Relaxed structures: amorphous SiO2/HfO2 with an oxide layer of 50% Eu and 50% Gd

Each slab has the added oxide between SiO2 below and HfO2 above. Learned potentials melted, quenched and relaxed it. DFT then relaxed only its middle, for up to 12 steps.

A slab (Eu4Gd4Hf24O108Si24), relaxed in r2SCAN:
164
Lattice="10.5 0 0 0 10.5 0 0 0 29" pbc="T T F"
O 3.771 7.743 5.279
O 9.585 5.311 5.382
O 9.465 2.635 5.505
O 9.933 0.17 5.557
O 1.26 6.575 5.556
O 5.697 9.625 5.559
O 1.648 9.165 5.657
O 7.476 1.032 5.92
O 9.752 8.157 5.936
Si 2.315 7.725 5.975
Si 10.224 6.617 6.12
O 6.062 6.858 6.05
Si 5.131 8.196 6.066
Si 9.016 1.282 6.273
O 4.958 1.707 6.256
Si 9.757 3.975 6.311
Si 0.182 9.459 6.273
Si 6.038 0.501 6.382
O 5.662 4.224 6.624
O 0.708 3.971 7.028
Si 4.71 3.021 7.194
O 3.136 3.356 7.222
Si 5.891 5.716 7.224
O 8.655 4.036 7.499
O 2.402 7.455 7.585
O 4.741 8.423 7.637
O 9.818 6.382 7.692
O 0.458 9.829 7.849
O 6.136 0.165 7.942
O 9.345 1.273 7.894
Si 1.774 3.389 8.093
O 4.539 5.926 8.116
O 7.151 5.95 8.213
Si 8.667 5.42 8.333
Si 3.788 7.325 8.392
O 1.317 1.88 8.524
Si 0.189 0.711 8.682
O 5.104 2.772 8.739
Si 6.739 0.078 9.437
O 1.851 4.161 9.517
O 9.174 5.218 9.84
O 7.892 9.559 9.804
O 7.192 1.67 9.855
O 3.173 7.565 9.876
Si 5.97 2.732 10.079
O 0.246 0.304 10.241
O 6.486 4.205 10.53
O 5.46 10.292 10.464
O 5.086 6.48 10.879
Si 9.098 5.81 11.322
Si 3.655 7.087 11.328
O 5.175 2.191 11.392
Si 6.168 5.482 11.47
Gd 1.303 4.036 11.603
O 7.552 6.307 11.594
Si 0.582 0.44 11.834
O 9.848 7.145 11.78
Si 5.509 0.644 11.87
Gd 8.293 8.905 11.881
O 2.727 5.973 12.149
O 0.587 2.042 12.193
O 9.608 4.572 12.262
O 3.799 8.324 12.316
O 1.874 10.145 12.371
O 7 0.413 12.465
O 9.729 10.414 12.541
Eu 8.63 1.969 12.765
O 4.355 0.267 12.911
O 5.62 5.194 12.944
Si 3.231 9.629 13.105
O 7.016 3.153 13.723
Si 2.305 6.01 13.842
O 1.527 4.556 13.934
O 4.232 3.228 14.034
Si 5.637 3.988 14
O 8.074 8.152 13.978
O 1.209 7.134 14.12
Eu 9.706 6.385 14.21
O 3.216 9.227 14.657
O 3.605 6.27 14.753
O 9.12 1.998 14.901
Eu 0.559 2.93 15.53
O 5.953 4.401 15.554
Si 7.821 8.329 15.587
O 2.387 1.642 15.709
O 9.331 4.625 15.708
O 5.897 1.687 15.842
Hf 7.54 2.88 15.839
Hf 4.205 7.926 15.804
Hf 4.092 2.524 15.942
O 6.188 7.965 15.856
O 8.957 7.255 16.114
O 8.047 9.795 16.268
O 3.993 9.225 17.288
O 3.747 3.967 17.371
O 0.29 1.541 17.519
O 0.812 4.03 17.463
O 7.599 4.052 17.512
O 3.792 6.697 17.509
O 7.789 1.639 17.565
Hf 9.22 5.508 17.574
Eu 6.003 0.109 17.72
Gd 2.197 0.152 17.719
Gd 5.725 5.325 17.691
Hf 9.245 0.179 17.838
O 4.11 1.418 17.757
O 0.613 6.506 17.76
O 7.518 6.535 17.917
O 0.231 9.356 17.927
Hf 2.254 5.288 18.104
O 8.092 9.584 18.922
Hf 0.502 2.774 19.199
Hf 7.571 2.832 19.244
O 9.354 4.039 19.229
Hf 0.628 7.892 19.24
Hf 3.99 8.013 19.21
Hf 4.039 2.705 19.287
O 5.728 3.837 19.277
O 5.664 9.035 19.252
Hf 7.349 7.844 19.377
O 2.324 9.082 19.367
O 2.31 3.936 19.547
O 2.192 1.43 19.629
O 5.885 1.404 19.693
O 9.315 1.424 19.662
O 2.29 6.588 19.71
O 5.618 6.6 19.725
O 9.313 6.948 19.701
O 0.514 2.578 21.357
O 4.019 2.577 21.351
O 7.518 2.578 21.354
O 0.519 7.829 21.367
O 4.021 7.83 21.367
O 7.522 7.832 21.368
O 4.018 0.05 21.553
O 0.518 0.051 21.554
O 7.518 0.051 21.561
O 0.52 5.303 21.555
O 4.02 5.303 21.55
O 7.519 5.306 21.555
Hf 2.268 1.167 21.837
Hf 5.768 1.166 21.839
Hf 9.267 1.169 21.843
Hf 2.27 6.42 21.848
Hf 5.769 6.421 21.847
Hf 9.27 6.421 21.849
Hf 0.518 3.832 22.941
Hf 4.018 3.83 22.935
Hf 7.517 3.83 22.939
Hf 0.518 9.085 22.95
Hf 4.018 9.084 22.95
Hf 7.518 9.083 22.954
O 2.269 2.538 23.306
O 5.767 2.536 23.308
O 9.265 2.538 23.314
O 2.268 7.791 23.321
O 5.77 7.788 23.323
O 9.271 7.79 23.324
O 2.27 4.979 23.368
O 5.766 4.977 23.368
O 9.268 4.979 23.369
O 2.268 10.234 23.371
O 5.765 10.232 23.375
O 9.269 10.233 23.375

A slab (Eu4Gd4Hf24O108Si24), relaxed in r2SCAN:
164
Lattice="10.5 0 0 0 10.5 0 0 0 29" pbc="T T F"
O 0.125 0.099 5.132
O 0.422 7.996 5.19
O 2.744 9.601 5.339
O 8.546 9.056 5.436
O 8.246 1.367 5.556
Si 1.164 9.407 5.598
O 7.656 3.997 5.741
O 8.871 6.288 5.699
Si 9.131 0.048 5.839
Si 9.46 7.758 5.92
O 4.395 0.877 6.289
O 6.388 6.367 6.276
O 4.925 8.612 6.354
Si 7.792 2.586 6.546
Si 7.702 5.45 6.475
Si 3.871 9.848 6.524
O 3.899 6.18 6.996
Si 5.206 7.167 7.037
O 3.931 3.467 7.1
O 6.352 2.299 7.2
O 1.158 9.436 7.209
Si 4.771 2.083 7.332
O 9.299 10.493 7.468
O 9.624 7.905 7.555
O 8.867 2.793 7.757
Si 3.706 4.853 7.932
Si 10.282 9.322 8.016
O 7.91 5.144 8.081
O 3.472 9.816 8.112
O 2.251 5.004 8.631
O 5.641 7.363 8.602
O 4.45 1.598 8.845
Si 8.786 3.986 8.868
O 10.242 4.557 9.094
O 4.8 4.956 9.155
Si 3.564 0.346 9.388
O 10.38 9.193 9.63
Si 1.133 4.893 9.818
Si 5.356 6.34 9.829
O 2.329 1.192 10.061
O 8.067 3.43 10.161
O 6.94 0.923 10.642
O 0.89 6.309 10.593
O 4.208 7.164 10.599
O 9.065 7.39 10.618
O 4.171 9.923 10.615
O 6.707 6.009 10.652
Si 0.342 7.902 10.716
O 1.418 3.623 10.817
O 1.939 8.499 10.803
Si 7.923 2.14 11.111
Si 3.49 8.487 11.189
Si 2.173 2.253 11.32
Gd 8.389 9.754 11.261
O 9.312 1.373 11.508
Si 7.871 6.707 11.537
O 3.678 2.866 11.784
O 7.181 8.023 12.232
O 10.371 8.666 12.174
Eu 5.482 1.461 12.536
O 7.339 2.713 12.512
O 1.617 1.466 12.601
O 8.523 5.698 12.627
O 4.201 5.489 12.789
O 3.796 8.471 12.77
Si 3.815 3.979 13.096
O 7.233 10.389 13.244
Eu 9.463 2.404 13.614
O 2.319 4.164 13.741
Si 10.478 8.613 13.81
Eu 5.743 8.671 13.871
O 4.845 3.112 14.003
Gd 2.733 6.646 14.001
Si 9.069 5.791 14.188
O 10.069 7.107 14.241
O 4.615 0.364 14.283
O 1.469 8.847 14.31
O 9.528 9.87 14.254
O 10.037 4.477 14.441
Gd 2.208 0.498 14.6
Si 8.033 10.43 14.715
O 0.523 1.975 15.017
O 8.045 1.471 15.153
O 7.867 5.906 15.22
O 4.585 7.202 15.155
Hf 1.34 3.755 15.471
O 7.307 9.366 15.667
O 2.128 5.651 15.933
Gd 5.043 1.954 16.005
O 2.816 2.374 15.972
O 3.428 9.208 16.387
Si 4.43 7.953 16.562
O 5.873 7.99 17.334
O 6.2 3.499 17.403
Eu 7.612 5.609 17.42
O 1.056 3.865 17.539
O 6.376 0.609 17.619
O 1.286 0.406 17.74
O 3.898 0.901 17.743
O 8.875 3.779 17.709
O 8.883 0.457 17.811
O 3.665 7.165 17.774
O 1.119 7.51 17.816
O 8.694 7.616 17.759
O 3.564 3.994 17.92
Hf 7.567 9.316 17.919
Hf 2.24 5.649 18.009
Hf 2.374 2.212 18.129
Hf 7.661 2.171 18.127
Hf 2.198 9.164 18.141
O 6.042 5.746 19.078
Hf 10.256 0.445 19.301
Hf 5.076 0.53 19.304
Hf 5.014 3.976 19.265
Hf 10.153 3.967 19.273
Hf 10.081 7.452 19.256
O 0.81 5.637 19.411
Hf 5.023 7.436 19.355
O 0.835 2.232 19.485
O 6.159 9.225 19.452
O 6.185 2.252 19.599
O 0.792 9.215 19.606
O 3.599 9.217 19.61
O 8.854 5.7 19.684
O 8.805 9.248 19.716
O 3.606 2.235 19.791
O 8.844 2.211 19.771
O 3.582 5.777 19.774
O 4.736 0.481 21.38
O 9.988 0.482 21.391
O 4.736 3.988 21.385
O 9.987 3.985 21.392
O 4.735 7.481 21.382
O 9.988 7.479 21.391
O 2.209 0.481 21.578
O 7.46 0.482 21.581
O 2.206 3.985 21.572
O 7.462 3.983 21.582
O 2.206 7.478 21.578
O 7.46 7.482 21.584
Hf 3.325 2.234 21.859
Hf 8.578 2.232 21.872
Hf 3.326 5.732 21.864
Hf 8.578 5.734 21.875
Hf 3.324 9.23 21.861
Hf 8.576 9.232 21.874
Hf 0.743 0.48 22.972
Hf 5.986 0.481 22.966
Hf 0.744 3.981 22.973
Hf 5.99 3.982 22.969
Hf 0.741 7.479 22.976
Hf 5.986 7.482 22.97
O 4.693 2.233 23.334
O 9.948 2.232 23.346
O 4.692 5.741 23.343
O 4.693 9.233 23.334
O 9.949 9.233 23.345
O 1.891 2.234 23.389
O 7.135 2.232 23.393
O 1.89 5.727 23.396
O 7.134 5.73 23.397
O 9.945 5.738 23.352
O 1.891 9.229 23.395
O 7.135 9.232 23.397

A slab (Eu4Gd4Hf24O108Si24), relaxed in r2SCAN:
164
Lattice="10.5 0 0 0 10.5 0 0 0 29" pbc="T T F"
O 7.008 1.477 5.089
O 7.602 4.289 5.122
O 7.91 9.407 5.175
O 3.692 1.853 5.29
O 8.846 6.849 5.348
O 3.615 4.779 5.39
O 2.352 7.379 5.465
O 5.194 10.15 5.494
O 0.074 8.82 5.698
Si 6.789 10.482 5.734
O 2.514 9.981 5.792
Si 7.038 2.917 5.859
Si 9.007 8.393 5.901
Si 3.836 0.393 6.044
Si 3.943 3.288 6.044
Si 7.943 5.652 5.995
Si 2.973 6.073 6.213
Si 1.629 8.667 6.186
O 6.534 6.389 6.307
O 5.534 3.272 6.4
O 8.116 2.613 7.025
O 1.665 5.462 6.964
O 4.109 6.675 7.219
O 2.869 3.189 7.274
O 8.678 5.124 7.359
O 6.96 10.434 7.355
O 8.649 8.45 7.499
O 3.984 0.674 7.649
O 0.127 3.354 7.578
Si 5.672 6.67 7.638
Si 1.584 4.051 7.742
O 1.655 8.47 7.812
Si 9.042 3.619 7.873
O 6.181 8.06 8.334
Si 7.398 9.168 8.275
O 5.913 5.393 8.607
Si 3.253 0.577 9.087
O 1.971 1.586 9.277
O 8.236 3.69 9.293
O 1.829 4.485 9.316
Si 1.695 8.472 9.392
O 2.786 9.611 9.609
O 8.043 9.764 9.627
Si 6.909 4.605 9.716
O 2.196 7.04 9.894
O 10.076 1.172 10.131
O 4.377 0.78 10.222
O 0.327 8.847 10.194
O 10.338 5.838 10.283
Si 1.486 5.65 10.401
Si 8.681 0.438 10.583
O 6.025 3.572 10.63
O 7.628 5.742 10.638
Si 1.085 1.726 10.682
O 7.382 1.331 10.895
Si 9.081 6.037 11.277
O 0.748 3.059 11.482
Si 6.357 2.318 11.647
Si 10.114 8.829 11.649
Si 3.771 0.485 11.743
O 2.166 0.951 11.716
O 8.982 7.626 11.765
O 1.975 5.628 11.946
O 9.238 10.167 11.92
O 4.892 1.656 12.333
O 3.812 9.572 12.485
O 9.408 5.405 12.73
O 0.599 8.43 12.84
O 7.046 2.758 13.025
Eu 0.85 4.198 13.355
Eu 2.658 7.752 13.393
Hf 9.527 7.113 14.026
Gd 5.395 2.568 14.449
O 0.779 6.484 14.603
O 8.857 8.86 14.649
O 9.916 3.238 14.836
O 2.622 3.728 14.945
O 3.412 6.268 15.03
Gd 8.914 1.113 15.236
O 2.542 9.129 15.301
O 0.567 0.645 15.358
O 8.489 6.114 15.425
O 4.97 0.996 15.826
O 5.079 4.185 15.835
Si 3.614 4.832 15.763
O 5.647 8.633 16.014
O 7.255 2.693 16.115
Si 1.37 9.987 16.123
Hf 8.805 4.24 16.194
Eu 7.738 8.393 16.47
Eu 1.479 2.687 16.713
Gd 1.662 6.766 16.688
Hf 4.208 9.659 16.651
O 0.493 8.825 16.867
O 8.321 0.034 17.082
O 0.133 4.853 17.081
O 2.292 0.308 17.196
O 9.721 2.388 17.216
O 2.982 5.003 17.283
Hf 5.534 2.171 17.496
O 3.547 2.558 17.701
O 3.357 8.132 17.815
O 8.311 4.46 18.175
O 8.91 7.539 18.198
O 4.835 0.316 18.263
Hf 8.962 1.264 18.587
O 5.518 3.784 18.79
O 0.132 0.321 18.886
O 1.129 6.822 18.933
Hf 0.009 8.724 18.921
O 6.902 1.619 19.124
O 1.46 3.394 19.079
Hf 10.258 4.532 19.059
Hf 3.484 3.917 19.282
O 6.657 8.978 19.337
Gd 2.381 0.633 19.562
Hf 2.921 7.612 19.697
Hf 7.231 4.114 19.819
Hf 7.806 7.425 19.852
Hf 5.798 0.05 19.965
O 9.201 2.844 19.977
O 6.581 5.904 19.989
O 1.614 9.105 19.997
O 3.673 5.766 20.164
O 3.958 2.172 20.303
O 9.238 5.738 20.294
O 9.154 9.032 20.323
O 4.117 9.381 20.311
O 2.619 0.52 21.899
O 7.869 0.503 21.899
O 2.619 4.014 21.893
O 7.869 4.003 21.893
O 2.619 7.522 21.896
O 7.869 7.506 21.897
O 5.148 0.511 22.092
O 10.398 0.513 22.095
O 5.148 4.011 22.089
O 10.398 4.011 22.095
O 5.148 7.514 22.091
O 10.396 7.515 22.096
Hf 4.033 2.261 22.378
Hf 9.284 2.26 22.38
Hf 4.036 5.762 22.374
Hf 9.286 5.76 22.38
Hf 4.031 9.263 22.381
Hf 9.282 9.263 22.383
Hf 1.369 0.516 23.486
Hf 6.617 0.506 23.483
Hf 1.373 4.013 23.481
Hf 6.621 4.006 23.479
Hf 1.371 7.516 23.483
Hf 6.619 7.506 23.482
O 2.669 5.766 23.847
O 0.223 2.265 23.911
O 2.666 2.269 23.855
O 5.472 2.259 23.906
O 7.913 2.254 23.852
O 0.228 5.765 23.906
O 5.475 5.759 23.903
O 7.918 5.75 23.852
O 0.221 9.268 23.912
O 2.664 9.267 23.856
O 5.471 9.259 23.91
O 7.913 9.251 23.857

A slab (Eu4Gd4Hf24O108Si24), relaxed in r2SCAN:
164
Lattice="10.5 0 0 0 10.5 0 0 0 29" pbc="T T F"
O 0.666 5.363 5.141
O 9.705 2.914 5.222
O 2.442 7.147 5.51
O 10.183 0.298 5.649
O 4.953 0.424 5.581
O 7.594 1.298 5.66
O 0.193 8.203 5.747
O 2.316 9.972 5.747
Si 9.18 1.547 5.999
Si 10.303 4.247 5.956
O 4.221 5.457 5.989
Si 0.956 6.766 5.964
O 5.508 2.968 6.116
O 4.506 8.368 6.209
Si 0.749 9.684 6.213
Si 6.073 1.426 6.263
O 6.653 5.391 6.254
Si 3.874 9.891 6.284
O 9.153 5.271 6.415
Si 3.725 6.947 6.446
Si 5.353 4.503 6.633
O 0.578 3.699 7.277
Si 7.882 5.614 7.259
O 9.308 1.839 7.598
O 0.909 6.389 7.563
O 6.154 0.969 7.829
O 0.769 9.697 7.846
O 3.804 10.355 7.848
O 7.91 7.113 7.91
O 3.369 6.848 8.042
O 5.13 4.514 8.254
Si 10.492 2.656 8.373
O 7.689 4.542 8.48
Si 2.011 6.292 8.749
Si 4.909 0.551 8.798
O 1.204 1.643 8.751
Si 0.811 0.143 9.138
Si 6.339 4.609 9.388
Si 7.815 7.108 9.543
O 4.392 1.81 9.675
O 9.886 3.188 9.737
O 2.286 5 9.668
O 1.295 7.316 9.837
O 9.81 0.14 9.922
O 7.618 8.641 9.933
O 5.321 9.892 9.857
O 6.585 6.101 10.061
O 9.225 6.629 10.164
O 6.498 3.241 10.342
O 1.533 10.159 10.547
Si 6.602 9.529 10.803
Si 4.989 2.702 10.902
O 4.405 4.224 10.853
Si 0.079 7.132 10.884
Gd 8.589 2.085 11.079
Si 3.016 4.999 11.124
Si 0.059 10.11 11.325
O 7.137 0.42 11.386
O 10.217 8.564 11.694
O 3.361 6.442 11.765
O 6.145 8.627 12.078
O 2.218 4.103 12.222
O 0.431 6.275 12.166
O 4.8 2.059 12.341
O 10.101 0.605 12.481
O 8.408 3.331 12.778
Eu 4.985 10.306 13.223
Si 3.511 6.938 13.341
O 8.631 5.947 13.541
O 3.437 8.535 13.518
Si 1.655 4.574 13.661
Si 8.98 4.378 13.804
Gd 6.813 7.317 13.762
O 0.101 4.325 13.908
O 2.08 6.2 14.002
O 4.838 6.283 13.977
Hf 10.435 7.208 13.956
O 0.968 8.912 14.543
O 3.285 0.561 14.587
Eu 9.939 0.047 14.712
Gd 4.348 2.683 14.664
O 8.859 8.328 14.689
O 5.928 1.115 14.756
O 2.436 3.895 14.873
O 5.959 8.945 14.972
O 8.408 3.975 15.326
Hf 2.686 9.406 15.499
O 0.278 1.794 15.826
O 10.419 6.438 15.763
O 5.752 3.916 15.906
O 7.146 6.272 16.015
O 8.361 0.55 16.107
O 3.164 7.572 16.066
Si 7.141 4.643 16.151
Hf 6.438 0.037 16.3
Eu 2.134 5.657 16.572
Hf 9.009 7.565 16.722
O 3.547 2.604 16.791
Gd 5.18 7.477 16.869
O 4.647 9.777 17.103
Hf 1.676 1.913 17.165
O 10.166 9.008 17.219
O 1.997 10.355 17.214
Eu 8.948 2.252 17.305
O 7.274 8.754 17.406
O 6.497 1.683 17.626
O 7.606 4.236 17.679
O 0.944 3.758 17.762
O 4.199 5.336 17.77
Hf 5.007 2.888 18.152
O 1.032 6.476 18.333
O 0.149 1.245 18.506
O 8.591 6.779 18.594
O 3.948 7.81 18.759
Hf 0.488 9.841 18.84
O 4.047 1.44 19
Hf 4.053 9.923 19.041
Hf 0.707 4.942 19.358
Hf 7.549 5.205 19.429
Hf 7.504 8.439 19.404
O 6.215 6.753 19.46
Hf 4.202 6.062 19.614
O 5.726 4.236 19.76
O 9.261 9.377 19.823
O 2.227 9.627 19.843
O 9.312 4.368 19.889
O 2.57 4.73 19.948
O 5.883 9.529 19.851
O 0.601 2.733 21.534
O 4.104 2.731 21.53
O 7.602 2.735 21.529
O 0.609 7.984 21.516
O 4.104 7.982 21.527
O 7.603 7.984 21.52
O 0.607 0.013 21.713
O 4.108 0.009 21.726
O 7.605 0.012 21.72
O 0.609 5.258 21.719
O 4.106 5.258 21.72
O 7.607 5.262 21.717
Hf 2.357 4.143 22.013
Hf 5.856 4.145 22.009
Hf 9.355 4.147 22.014
Hf 2.356 9.396 22.005
Hf 5.857 9.396 22.01
Hf 9.356 9.399 21.999
Hf 0.605 1.478 23.114
Hf 4.107 1.481 23.115
Hf 7.606 1.483 23.113
Hf 0.609 6.735 23.102
Hf 4.108 6.729 23.11
Hf 7.607 6.734 23.105
O 2.353 0.333 23.534
O 5.859 0.333 23.541
O 9.358 0.335 23.53
O 2.356 2.775 23.489
O 5.854 2.776 23.484
O 9.35 2.779 23.491
O 2.359 5.585 23.535
O 5.857 5.583 23.533
O 9.358 5.59 23.533
O 2.351 8.027 23.48
O 5.86 8.024 23.482
O 9.357 8.03 23.47

A slab (Eu4Gd4Hf24O108Si24), relaxed in r2SCAN:
164
Lattice="10.5 0 0 0 10.5 0 0 0 29" pbc="T T F"
O 9.567 7.525 5.042
O 6.724 8.22 5.02
O 1.742 6.793 5.497
O 4.538 7.1 5.541
Si 8.147 7.855 5.81
Si 0.199 6.823 6.02
Si 5.357 8.448 5.959
O 7.968 3.675 6.19
O 10.166 5.298 6.269
Si 3.17 6.574 6.27
O 4.016 9.436 6.301
O 6.979 1.038 6.482
O 5.403 3.307 6.47
O 3.407 5.007 6.521
O 8.493 9.266 6.592
O 7.877 6.436 6.654
Si 6.842 2.643 6.818
Si 8.683 5.002 6.876
O 6.141 8.973 7.316
Si 7.304 10.127 7.303
Si 4.506 4.257 7.437
O 0.11 7.643 7.422
O 3.148 7.397 7.674
Si 3.329 9.028 7.749
O 1.824 9.548 7.999
O 6.963 2.756 8.428
O 3.683 3.305 8.448
O 8.854 4.557 8.449
O 5.345 5.358 8.35
Si 0.592 8.653 8.586
O 7.638 0.006 8.83
O 9.391 1.949 9.075
O 4.172 9.455 9.065
O 10.077 9.801 9.069
Si 8.33 3.202 9.207
Si 9.017 0.415 9.571
O 4.821 1.385 9.754
O 1.091 7.695 9.783
Si 4.167 2.837 9.92
Si 5.479 5.565 9.977
Si 4.438 10.415 10.329
O 5.247 3.954 10.447
O 4.189 6.378 10.502
O 8.192 3.401 10.784
O 6.763 5.995 10.831
O 9.925 5.864 10.932
O 8.473 0.236 11.099
O 3.112 2.78 11.14
Si 0.706 6.851 11.11
O 5.769 9.93 11.136
O 3.05 0.139 11.224
O 0.742 1.786 11.256
O 1.895 5.782 11.539
Si 2.228 1.533 11.768
Gd 10.273 3.747 11.771
Si 7.03 0.173 11.896
Si 3.391 6.39 11.918
O 0.218 7.881 12.238
Eu 6.547 3.756 12.332
Gd 8.468 6.902 12.262
O 6.59 1.592 12.468
O 3.182 7.798 12.582
O 4.213 5.303 12.906
O 8.27 4.884 13.078
O 7.392 9.629 13.15
Eu 1.795 9.397 13.328
O 2.248 1.331 13.378
O 0.268 3.902 13.791
O 10.32 9.505 14.316
Si 4.439 5.056 14.516
O 9.136 7.04 14.476
O 5.41 3.731 14.565
Si 7.441 10.251 14.664
O 8.472 0.982 14.836
O 5.095 6.461 15.089
O 6.008 0.289 15.16
Eu 1.687 2.874 15.23
Eu 9.129 4.826 15.165
Si 9.548 8.441 15.201
O 2.713 8.84 15.261
O 3.12 4.813 15.419
O 8.049 9.1 15.692
O 3.68 1.653 15.985
Hf 5.535 2.107 15.962
O 10.252 2.39 16.098
Gd 1.891 6.847 16.119
Si 8.81 1.769 16.224
O 7.616 2.93 16.22
O 0.496 5.031 16.298
O 7.106 5.686 16.533
Si 5.833 6.668 16.53
O 0.023 8.127 16.47
Gd 3.617 9.958 16.872
O 5.858 8.218 17.087
O 8.656 0.78 17.564
O 5.688 0.607 17.701
O 5.424 3.358 17.661
O 4.891 6.007 17.73
O 1.757 0.422 17.753
O 2.033 3.187 17.811
O 2.192 8.326 17.86
O 2.132 5.728 18.066
O 9.082 5.758 18.062
Hf 7.223 9.589 18.091
O 9.096 3.329 18.197
Hf 7.395 4.316 18.174
Hf 0.459 9.381 18.163
Hf 3.664 4.303 18.26
Hf 0.325 4.415 18.275
O 9.006 8.806 18.314
Hf 2.026 1.624 19.371
Hf 5.426 1.626 19.466
Hf 9.038 1.738 19.481
O 7.162 2.745 19.549
Hf 5.412 6.961 19.549
Hf 9.02 7.087 19.481
O 7.069 8.061 19.476
O 3.769 2.843 19.615
Hf 2.192 7.078 19.551
O 0.352 2.759 19.686
O 0.391 8.034 19.663
O 3.895 8.097 19.748
O 0.146 0.243 19.796
O 7.241 0.213 19.83
O 7.108 5.495 19.815
O 3.749 0.384 19.86
O 3.798 5.477 19.944
O 0.291 5.545 19.951
O 5.498 1.392 21.55
O 8.992 1.397 21.55
O 1.995 6.64 21.545
O 5.49 6.643 21.547
O 8.991 6.645 21.544
O 1.987 1.391 21.552
O 1.993 4.111 21.741
O 5.492 4.113 21.737
O 8.992 4.118 21.745
O 1.99 9.363 21.742
O 5.491 9.364 21.746
O 8.991 9.368 21.741
Hf 0.243 5.229 22.027
Hf 3.742 5.229 22.028
Hf 7.241 5.231 22.027
Hf 0.241 10.483 22.034
Hf 3.741 10.477 22.033
Hf 7.241 10.483 22.035
Hf 1.991 2.644 23.135
Hf 5.492 2.645 23.132
Hf 8.991 2.645 23.136
Hf 1.99 7.89 23.131
Hf 5.49 7.892 23.134
Hf 8.99 7.895 23.129
O 0.239 1.349 23.511
O 3.743 1.348 23.502
O 7.245 1.35 23.51
O 0.243 6.599 23.499
O 3.741 6.596 23.503
O 7.24 6.599 23.502
O 0.242 3.792 23.559
O 3.742 3.79 23.558
O 7.239 3.793 23.556
O 0.239 9.04 23.558
O 3.738 9.039 23.561
O 7.241 9.041 23.559

A slab (Eu4Gd4Hf24O108Si24), relaxed in r2SCAN:
164
Lattice="10.5 0 0 0 10.5 0 0 0 29" pbc="T T F"
O 8.241 4.316 5
O 5.349 4.508 5.132
O 0.232 5.026 5.119
O 10.277 2.437 5.521
O 2.716 5.594 5.533
O 0.695 7.567 5.59
Si 9.689 3.949 5.705
Si 6.854 4.629 5.815
O 0.072 10.287 5.768
Si 1.188 6.043 5.937
O 2.595 9.152 5.949
O 8.18 1.117 5.962
Si 3.985 4.705 6.058
O 5.634 1.477 6.181
Si 9.772 1.103 6.32
O 3.477 3.138 6.297
O 6.851 6.189 6.324
Si 0.996 9.025 6.256
O 5.046 8.304 6.761
Si 7.044 1.832 6.877
Si 4.295 1.884 6.994
O 6.988 3.467 6.966
Si 3.743 9.258 7.098
O 3.729 0.395 7.311
O 9.613 4.097 7.333
O 4.532 5.652 7.309
Si 5.669 6.847 7.264
O 0.929 5.877 7.548
O 0.747 9.041 7.867
O 9.845 1.242 7.971
O 7.288 1.22 8.373
O 4.702 2.615 8.378
Si 10.188 5.199 8.371
O 3.22 8.6 8.491
O 8.946 6.193 8.656
O 6.398 7.083 8.689
Si 1.689 8.644 9.14
Si 8.755 1.286 9.171
Si 7.592 6.354 9.534
O 0.406 4.67 9.689
Si 5.17 1.903 9.793
O 7.142 4.84 9.792
O 1.402 7.203 9.795
O 8.672 2.635 10.055
O 9.074 10.483 10.069
O 1.19 9.719 10.269
O 4.644 0.627 10.478
Si 1.063 5.851 10.604
O 6.144 2.751 10.704
Si 7.549 3.615 10.771
O 7.983 7.133 10.911
Si 10.301 10.049 11.067
O 2.354 5.226 11.251
O 10.384 6.156 11.655
O 9.815 8.743 11.921
Si 9.198 7.207 12.006
O 10.474 0.769 12.085
O 7.891 4.12 12.22
O 3.466 3.493 12.781
Si 2.879 5.035 12.776
O 4.125 6.013 12.965
Eu 5.034 0.22 13.08
O 4.54 8.666 13.258
O 3.045 0.973 13.467
Si 0.04 1.321 13.622
O 1.012 2.631 13.6
O 8.979 6.94 13.557
Si 2.671 2.478 13.841
Gd 6.146 4.495 13.804
O 6.319 2.174 13.879
O 1.758 5.242 13.889
O 9.096 2.041 14.038
Si 4.521 7.275 14.037
O 7.558 10.34 14.092
Eu 9.912 4.551 14.197
O 6.018 6.702 14.261
Si 7.621 1.431 14.536
O 0.439 0.165 14.63
Gd 9.619 8.862 14.627
O 7.901 4.669 14.982
O 3.359 7.258 15.187
O 3.081 2.977 15.295
O 4.861 0.155 15.432
Gd 2.607 9.526 15.979
O 7.352 1.35 16.126
O 0.291 4.637 16.143
O 5.279 4.563 16.125
Eu 7.197 6.444 16.143
O 0.588 8.309 16.135
O 8.175 8.505 16.112
Gd 2.579 5.229 16.176
Hf 6.603 9.808 16.203
Eu 5.027 2.314 16.457
O 5.568 8.16 16.476
O 1.412 0.051 17.671
O 3.568 3.411 17.901
O 1.164 6.267 17.873
O 9.018 6.367 17.927
O 3.649 9.457 17.884
O 1.047 2.823 18.039
Hf 10.361 7.983 17.985
O 9.069 2.911 18.087
O 6.313 6.311 18.149
O 3.778 6.356 18.09
Hf 10.402 4.54 18.183
O 9.376 9.848 18.18
O 6.452 10.03 18.171
O 6.154 2.859 18.34
Hf 10.368 1.2 18.435
Hf 5.06 8.086 18.435
Hf 5.103 4.654 18.517
O 1.259 8.264 19.407
Hf 2.438 2.904 19.542
Hf 2.46 10.04 19.467
Hf 7.717 3.042 19.558
Hf 2.361 6.438 19.561
Hf 7.723 6.377 19.626
Hf 7.875 9.711 19.567
O 1.262 4.661 19.738
O 6.559 8.119 19.823
O 1.044 1.115 19.976
O 8.657 1.143 19.957
O 3.628 1.178 19.965
O 6.541 4.705 19.977
O 9.044 4.677 19.961
O 9.062 8.049 19.984
O 3.769 4.659 20.081
O 3.725 8.142 20.061
O 2.543 2.904 21.68
O 7.792 2.897 21.68
O 2.542 6.399 21.679
O 7.792 6.401 21.679
O 2.541 9.898 21.678
O 7.791 9.9 21.68
O 5.071 2.899 21.877
O 10.322 2.899 21.876
O 5.071 6.401 21.875
O 10.32 6.395 21.876
O 5.072 9.9 21.876
O 10.318 9.898 21.876
Hf 3.959 1.149 22.16
Hf 9.207 1.149 22.162
Hf 3.957 4.65 22.163
Hf 9.207 4.646 22.163
Hf 9.206 8.146 22.162
Hf 3.957 8.15 22.162
Hf 1.295 2.898 23.266
Hf 6.544 2.898 23.266
Hf 1.294 6.396 23.266
Hf 6.543 6.399 23.265
Hf 1.293 9.897 23.263
Hf 6.545 9.899 23.267
O 2.591 1.15 23.631
O 7.842 1.152 23.637
O 7.838 4.65 23.634
O 2.591 4.652 23.638
O 2.592 8.148 23.636
O 7.842 8.149 23.638
O 0.15 1.149 23.689
O 5.399 1.148 23.691
O 0.148 4.647 23.692
O 5.397 4.65 23.69
O 0.15 8.147 23.686
O 5.4 8.151 23.689
